Relaxed structures: Fm-3m SrCl2(111) on P63/mmc MoSe2(0001)

4 cells of SrCl2(111) on 9 of MoSe2(0001), with [1-10] along [11-20]; the film is strained by +0.9% and +0.9% in the plane and −0.9% along its normal. The learned potential PET-MAD placed the film on the substrate, for up to three pairs of terminations. DFT then relaxed up to 6 Å on each side of the interface, with the rest of the substrate held and the rest of the film rigid, and the same atoms of each slab alone.

The strained slab of Fm-3m SrCl2(111) alone (40 Cl and 20 Sr atoms), relaxed in r2SCAN+rVV10:
60
Lattice="9.9299 0 0 -4.9649 8.5995 0 0 0 32" pbc="T T F"
Cl 4.224 0.424 6.986
Cl 9.189 0.424 6.986
Cl 1.742 4.724 6.986
Cl 6.707 4.724 6.986
Sr -0.742 3.292 8.063
Sr 4.223 3.292 8.063
Sr -3.225 7.592 8.063
Sr 1.74 7.592 8.063
Cl 1.74 1.859 9.036
Cl 6.705 1.859 9.036
Cl -0.742 6.158 9.036
Cl 4.223 6.158 9.036
Cl -0.742 3.292 11.038
Cl 4.223 3.292 11.038
Cl -3.224 7.592 11.038
Cl 1.741 7.592 11.038
Sr 1.741 1.86 12.015
Sr 6.706 1.86 12.015
Sr -0.742 6.16 12.015
Sr 4.223 6.16 12.015
Cl 4.223 0.426 13.001
Cl 9.188 0.426 13.001
Cl 1.741 4.726 13.001
Cl 6.706 4.726 13.001
Cl 1.741 1.86 15.014
Cl 6.706 1.86 15.014
Cl -0.742 6.16 15.014
Cl 4.223 6.16 15.014
Sr 4.223 0.426 15.999
Sr 9.188 0.426 15.999
Sr 1.741 4.726 15.999
Sr 6.706 4.726 15.999
Cl -0.742 3.293 16.984
Cl 4.223 3.293 16.984
Cl -3.224 7.593 16.984
Cl 1.741 7.593 16.984
Cl 4.223 0.427 18.998
Cl 9.188 0.427 18.998
Cl 1.741 4.726 18.998
Cl 6.706 4.726 18.998
Sr -0.742 3.293 19.983
Sr 4.223 3.293 19.983
Sr -3.224 7.593 19.983
Sr 1.741 7.593 19.983
Cl 1.74 1.859 20.96
Cl 6.705 1.859 20.96
Cl -0.743 6.159 20.96
Cl 4.222 6.159 20.96
Cl -0.744 3.293 22.962
Cl 4.221 3.293 22.962
Cl -3.226 7.592 22.962
Cl 1.739 7.592 22.962
Sr 1.736 1.856 23.937
Sr 6.701 1.856 23.937
Sr -0.746 6.155 23.937
Sr 4.219 6.155 23.937
Cl 4.223 0.428 25.014
Cl 9.188 0.428 25.014
Cl 1.741 4.728 25.014
Cl 6.706 4.728 25.014
